Relaxed surfaces of Pb2GeTeSe2 (P3m1)

Miller indices refer to the conventional cell with roughly a = 4.3 Å, c = 10.8 Å. A slab's termination, or an adsorbate's site, needn't be the most stable one. Unless it was free, the lattice is the bulk crystal's, which may come from another functional.

A (11-20) slab with O added as an adsorbate (4 Ge, 1 O, 8 Pb, 8 Se and 4 Te atoms), relaxed in RPBE with the first 12 atoms held:
25
Lattice="7.582 0 0 0 11.311 0 0 0 20.9862" pbc="T T F"
Pb 0.195 0.057 6.226
Se 4.971 2.176 6.168
Pb 2.759 3.86 6.188
Te 7.554 6.24 6.154
Se 2.35 9.606 6.285
Ge 5.363 7.853 6.37
Se 1.264 2.216 8.149
Pb 6.318 3.777 8.149
Te 3.791 6.281 8.149
Ge 1.264 7.76 8.149
Se 6.318 9.67 8.149
Pb 3.791 11.241 8.149
Te 0.043 6.474 10.702
Se 2.542 9.619 10.909
Pb 7.548 0.028 10.999
Se 5.002 1.94 11.074
Pb 2.405 3.68 11.052
Ge 5.117 7.953 11.075
O 0.207 4.688 11.627
Ge 1.618 7.888 12.591
Te 3.845 6.129 12.773
Se 6.227 9.503 12.832
Pb 3.888 11.264 12.888
Se 1.194 1.816 12.98
Pb 6.451 3.522 13.056

A (11-20) slab (4 Ge, 8 Pb, 8 Se and 4 Te atoms), relaxed in RPBE with the first 12 atoms held:
24
Lattice="7.582 0 0 0 11.311 0 0 0 20.9862" pbc="T T F"
Pb 0.195 0.057 6.226
Se 4.971 2.176 6.168
Pb 2.759 3.86 6.188
Te 7.554 6.24 6.154
Se 2.35 9.606 6.285
Ge 5.363 7.853 6.37
Se 1.264 2.216 8.149
Pb 6.318 3.777 8.149
Te 3.791 6.281 8.149
Ge 1.264 7.76 8.149
Se 6.318 9.67 8.149
Pb 3.791 11.241 8.149
Pb 0.096 0.227 10.819
Te 7.575 6.271 10.839
Se 5.067 2.275 10.92
Pb 2.666 4.074 10.884
Se 2.513 9.739 10.862
Ge 5.193 7.978 11.029
Ge 1.525 7.942 12.545
Pb 3.947 0.16 12.722
Se 1.248 2.249 12.69
Se 6.221 9.732 12.659
Pb 6.556 3.952 12.772
Te 3.792 6.323 12.865
